Relaxed crystal structures

Ni6ZnGa3 (P21/m), relaxed in r2SCAN:
{"group": "P2_1/m", "cell": {"a": 6.773, "b": 4.123, "c": 8.892, "beta": 111.96}, "sites": [["Ni", "2e", 0.0419, 0.25, 0.4242], ["Ni", "2e", 0.2376, 0.25, 0.0154], ["Ni", "2e", 0.3438, 0.25, 0.3188], ["Ni", "2e", 0.4358, 0.25, 0.6254], ["Ni", "2e", 0.6467, 0.25, 0.2195], ["Ni", "2e", 0.8355, 0.25, 0.8188], ["Zn", "2e", 0.5438, 0.25, 0.9188], ["Ga", "2e", 0.1397, 0.25, 0.7166], ["Ga", "2e", 0.7196, 0.25, 0.5178], ["Ga", "2e", 0.9574, 0.25, 0.1223]]}

Ni3GaSi5 (P3m1), relaxed in r2SCAN:
{"group": "P3m1", "cell": {"a": 3.817, "c": 9.381}, "sites": [["Ni", "1a", 0, 0, 0.998], ["Ni", "1c", "2/3", "1/3", 0.347], ["Ni", "1b", "1/3", "2/3", 0.6733], ["Ga", "1a", 0, 0, 0.255], ["Si", "1a", 0, 0, 0.7539], ["Si", "1c", "2/3", "1/3", 0.5886], ["Si", "1c", "2/3", "1/3", 0.0901], ["Si", "1b", "1/3", "2/3", 0.9222], ["Si", "1b", "1/3", "2/3", 0.4232]]}

Ni12Ga4B (Im-3m), relaxed in r2SCAN:
{"group": "Im-3m", "cell": {"a": 7.173}, "sites": [["B", "2a", 0, 0, 0], ["Ga", "8c", 0.25, 0.25, 0.25], ["Ni", "12e", 0.2639, 0, 0], ["Ni", "12d", 0.25, 0, 0.5]]}

Ni12Zn4B (Im-3m), relaxed in r2SCAN:
{"group": "Im-3m", "cell": {"a": 7.164}, "sites": [["B", "2a", 0, 0, 0], ["Zn", "8c", 0.25, 0.25, 0.25], ["Ni", "12e", 0.266, 0, 0], ["Ni", "12d", 0.25, 0, 0.5]]}

Ni8Zn8B (I4/mmm), relaxed in r2SCAN:
{"group": "I4/mmm", "cell": {"a": 7.447, "c": 7.051}, "sites": [["B", "2a", 0, 0, 0], ["Ni", "8i", 0.2542, 0, 0], ["Ni", "8j", 0.2352, 0.5, 0], ["Zn", "4e", 0, 0, 0.2982], ["Zn", "4d", 0, 0.5, 0.25], ["Zn", "8f", 0.25, 0.25, 0.25]]}

Ni3Ir4Zn (P-6m2), relaxed in r2SCAN:
{"group": "P-6m2", "cell": {"a": 5.358, "c": 4.196}, "sites": [["Zn", "1a", 0, 0, 0], ["Ni", "3j", 0.4979, 0.5021, 0], ["Ir", "1d", "1/3", "2/3", 0.5], ["Ir", "3k", 0.8313, 0.1687, 0.5]]}

Ni21Ga7B (R-3), relaxed in r2SCAN:
{"group": "R-3", "cell": {"a": 13.35, "c": 6.175}, "sites": [["B", "3a", 0, 0, 0], ["Ga", "3b", 0, 0, 0.5], ["Ga", "18f", 0.76, 0.808, 0.1693], ["Ni", "18f", 0.1263, 0.1012, 0.1755], ["Ni", "18f", 0.3559, 0.2853, 0.4976], ["Ni", "18f", 0.5949, 0.4772, 0.8339], ["Ni", "9d", 0.5, 0, 0.5]]}

Ni12Ga4B (P4/mmm), no spin, relaxed in r2SCAN:
{"group": "P4/mmm", "cell": {"a": 5.094, "c": 7.117}, "sites": [["B", "1a", 0, 0, 0], ["Ni", "4j", 0.2615, 0.2615, 0], ["Ni", "4k", 0.2525, 0.2525, 0.5], ["Ni", "2g", 0, 0, 0.2668], ["Ni", "2h", 0.5, 0.5, 0.2548], ["Ga", "4i", 0, 0.5, 0.2556]]}

Ni12Ga4B (P4/mmm), relaxed in PBEsol:
{"group": "P4/mmm", "cell": {"a": 5.084, "c": 7.104}, "sites": [["B", "1a", 0, 0, 0], ["Ni", "4j", 0.2617, 0.2617, 0], ["Ni", "4k", 0.253, 0.253, 0.5], ["Ni", "2g", 0, 0, 0.2668], ["Ni", "2h", 0.5, 0.5, 0.2546], ["Ga", "4i", 0, 0.5, 0.2554]]}
